Relaxed surfaces of Mg2SSe (R-3m)

Miller indices refer to the conventional cell with roughly a = 3.8 Å, c = 37.3 Å. A slab's termination, or an adsorbate's site, needn't be the most stable one. Unless it was free, the lattice is the bulk crystal's, which may come from another functional.

A (10-17) slab (32 Mg, 16 S and 16 Se atoms), relaxed in r2SCAN+rVV10:
64
Lattice="7.5091 0 0 -1.8773 14.5093 0 0 0 25.4064" pbc="T T F"
Mg 1.877 1.529 7.692
Se 5.631 3.99 7.937
Se 1.878 3.963 7.984
Mg -0.095 5.869 8.411
Mg 3.849 5.87 8.41
S 1.877 7.619 8.455
S 5.632 7.722 8.481
Se 3.801 0.331 8.668
Se 7.458 0.347 8.681
S 1.874 11.201 8.734
S 5.638 11.223 8.73
Mg 0.015 9.415 8.809
Mg 3.74 9.413 8.815
Mg 3.757 12.945 8.918
Mg -0.003 12.992 9.019
Mg -0.13 3.075 9.733
Mg 3.883 3.081 9.735
Se -0.007 5.532 11.007
Se 3.761 5.534 11.007
Mg 1.876 7.471 11.052
Mg 5.633 7.494 11.107
S 0.006 9.274 11.321
S 3.749 9.272 11.324
Mg 1.884 11.108 11.338
Mg 5.625 11.114 11.307
S 3.749 12.958 11.447
Mg 0.018 0.279 11.471
Mg 3.736 0.279 11.463
Se 1.878 2.219 11.497
S 0.006 12.936 11.508
Se 5.631 2.194 11.564
Mg 1.878 4.688 12.68
Mg 5.631 4.721 12.726
Se 1.878 7.215 13.842
Se 5.631 7.19 13.909
Mg -0.018 9.13 13.935
Mg 3.773 9.129 13.943
S 5.626 10.981 13.898
S 1.882 10.96 13.96
S -0.006 0.135 14.085
S 3.76 0.137 14.082
Mg 0.006 12.804 14.099
Mg 3.748 12.81 14.068
Mg 1.876 1.915 14.3
Mg 5.633 1.938 14.355
Se 0.007 3.877 14.399
Se 3.748 3.875 14.4
Mg 0.13 6.334 15.673
Mg 3.626 6.328 15.671
Mg 5.635 10.926 16.388
Mg 1.875 10.973 16.488
Mg 1.892 14.505 16.592
Mg 5.617 14.503 16.597
Se 0.051 9.062 16.726
Se 3.708 9.077 16.738
S -0.006 12.694 16.676
S 3.758 12.717 16.672
S 1.877 1.686 16.926
S 5.632 1.79 16.951
Mg 0.095 3.54 16.995
Mg 3.66 3.538 16.997
Se 5.631 5.445 17.423
Se 1.878 5.419 17.47
Mg 5.632 7.88 17.714

A (10-17) slab (16 Mg, 8 S and 8 Se atoms), relaxed in r2SCAN+rVV10 with the first 14 atoms held:
32
Lattice="3.7546 0 0 -1.8773 14.5093 0 0 0 24.4005" pbc="T T F"
Se 0 5.51 10.937
Mg 1.877 7.455 11.016
S 0 9.279 11.168
Mg 1.877 11.109 11.317
S 0 12.938 11.466
Mg 0 0.253 11.619
Se 1.877 2.198 11.697
Mg 1.877 4.704 12.703
Se 1.877 7.21 13.709
Mg 0 9.155 13.787
S 1.877 10.979 13.94
Mg 0 12.809 14.089
S 0 0.129 14.238
Mg 1.877 1.953 14.391
Mg 1.877 1.533 7.383
Se 1.877 3.914 8.006
S 1.877 7.623 8.329
Mg 0 5.875 8.398
Se 0 0.346 8.622
S 1.877 11.213 8.624
Mg 0 9.372 8.729
Mg 0 12.828 8.996
Mg 0 3.091 9.979
Se 0 3.883 14.344
Mg 0 6.504 15.894
Se 0 9.023 16.515
Mg 1.877 10.826 16.492
S 0 12.656 16.683
Mg 1.877 14.454 16.747
S 1.877 1.719 16.949
Mg 0 3.596 17.012
Se 1.877 5.429 17.41

A (10-14) slab (16 Mg, 8 S and 8 Se atoms), relaxed in r2SCAN+rVV10:
32
Lattice="3.7546 0 0 0 13.1055 0 0 0 26.6363" pbc="T T F"
Se 0 4.671 7.022
Mg 1.877 6.441 7.756
S 0 8.233 8.261
Mg 1.877 3.617 8.538
Mg 1.877 9.85 8.934
S 0 11.641 9.27
Mg 1.877 0.184 9.87
Se 0 2.122 9.967
Se 1.877 5.603 10.314
Mg 0 7.492 10.733
S 1.877 9.193 11.375
Mg 0 4.402 11.748
Mg 0 10.958 11.761
S 1.877 12.718 12.324
Mg 0 1.36 12.745
Se 1.877 3.221 13.243
Se 0 6.658 13.394
Mg 1.877 8.519 13.891
S 0 10.266 14.312
Mg 1.877 5.477 14.889
Mg 1.877 12.026 14.876
S 0 0.685 15.262
Mg 1.877 2.386 15.903
Se 0 4.276 16.323
Se 1.877 7.756 16.67
Mg 0 9.695 16.766
S 1.877 11.343 17.366
Mg 0 0.028 17.702
Mg 0 6.262 18.098
S 1.877 1.646 18.376
Mg 0 3.438 18.88
Se 1.877 5.208 19.615

A (1 0 -1 10) slab (20 Mg, 10 S and 10 Se atoms), relaxed in r2SCAN+rVV10:
40
Lattice="3.7546 0 0 0 16.4447 0 0 0 25.2397" pbc="T T F"
Se 0 3.47 7.106
Mg 1.877 1.705 7.525
S 0 16.207 7.595
Mg 0 5.971 7.895
S 0 12.522 7.865
Mg 1.877 14.441 7.896
Se 0 8.642 8.053
Mg 1.877 10.723 8.119
Se 1.877 5.583 9.598
Mg 0 3.555 9.804
S 1.877 1.814 10.091
Mg 1.877 8.23 10.075
Mg 0 -0.002 10.164
S 1.877 14.604 10.403
Mg 0 12.788 10.453
Se 1.877 10.839 10.735
Se 0 7.754 12.014
Mg 1.877 5.811 12.296
S 0 3.997 12.419
Mg 1.877 2.143 12.62
Mg 0 10.365 12.62
S 0 0.289 12.821
Mg 1.877 14.919 12.944
Se 0 12.977 13.226
Se 1.877 9.892 14.504
S 1.877 6.127 14.836
Mg 0 7.943 14.787
S 1.877 2.472 15.148
Mg 0 4.288 15.075
Mg 1.877 12.501 15.165
Mg 0 0.731 15.435
Se 1.877 15.148 15.642
Mg 1.877 10.007 17.12
Se 0 12.089 17.187
Mg 1.877 6.289 17.344
Mg 0 14.76 17.344
S 0 8.208 17.375
S 0 4.524 17.645
Mg 1.877 2.581 17.714
Se 0 0.816 18.133

A (1 1 -2 24) slab (36 Mg, 18 S and 18 Se atoms), relaxed in r2SCAN+rVV10:
72
Lattice="6.5031 0 0 2.1677 19.4552 0 0 0 24.0761" pbc="T T F"
Se 5.688 12.354 6.991
Se 7.43 17.368 7.132
S 1.262 7.277 7.231
S 3.308 2.587 7.37
Mg 6.84 9.671 7.375
Mg 6.451 14.84 7.364
Mg 4.366 0.301 7.64
Mg 2.354 4.937 7.625
Se 2.373 10.805 8.283
Se 4.268 15.78 8.329
Mg 3.59 13.159 8.367
Mg 3.193 8.146 8.523
S 6.466 1.108 8.598
S 4.379 5.847 8.56
Mg 2.99 18.095 8.584
Mg 5.256 3.396 8.706
Mg 6.553 6.813 9.465
Se 5.432 9.287 9.48
Mg 6.632 11.894 9.475
Mg 2.127 2.044 9.599
S 1.008 4.404 9.639
Se 7.718 14.319 9.563
Mg 6.457 16.817 9.655
S 5.281 19.118 9.696
Mg 3.284 5.374 10.843
Mg 3.228 10.383 10.771
Se 4.416 12.822 10.834
Mg 3.342 15.328 10.824
Mg 5.445 0.626 10.889
Se 2.155 7.866 10.903
S 2.139 17.679 10.916
S 4.275 2.984 10.963
Mg 6.503 8.895 12.038
Se 7.573 11.366 11.997
Mg 6.565 13.887 12.019
S 5.44 16.226 12.007
Mg 4.335 18.622 12.038
S 1.063 1.563 12.069
Mg 6.442 3.902 12.057
Se 5.434 6.423 12.079
S 2.228 14.805 13.113
S 4.364 0.111 13.16
Se 2.087 4.968 13.242
Se 4.348 9.923 13.174
Mg 3.219 12.416 13.233
Mg 7.561 17.164 13.187
Mg 3.161 2.461 13.252
Mg 3.275 7.406 13.305
Mg 6.549 0.973 14.421
S 5.495 13.386 14.437
S 3.39 18.127 14.38
Se 5.288 3.471 14.513
Mg 4.376 15.746 14.477
Mg 6.375 5.896 14.601
Se 1.071 8.502 14.596
Mg 6.453 10.976 14.611
Mg 7.751 14.393 15.37
S 2.124 11.942 15.516
S 6.54 16.682 15.478
Mg 5.681 19.15 15.492
Mg 3.31 9.643 15.553
Se 2.235 2.009 15.747
Mg 2.913 4.631 15.709
Se 4.131 6.985 15.793
Mg 2.137 17.489 16.436
Mg 4.149 12.852 16.452
Mg 6.555 2.949 16.712
Mg 6.166 8.119 16.701
S 3.195 15.203 16.706
S 5.241 10.513 16.845
Se 5.576 0.422 16.944
Se 0.815 5.435 17.085
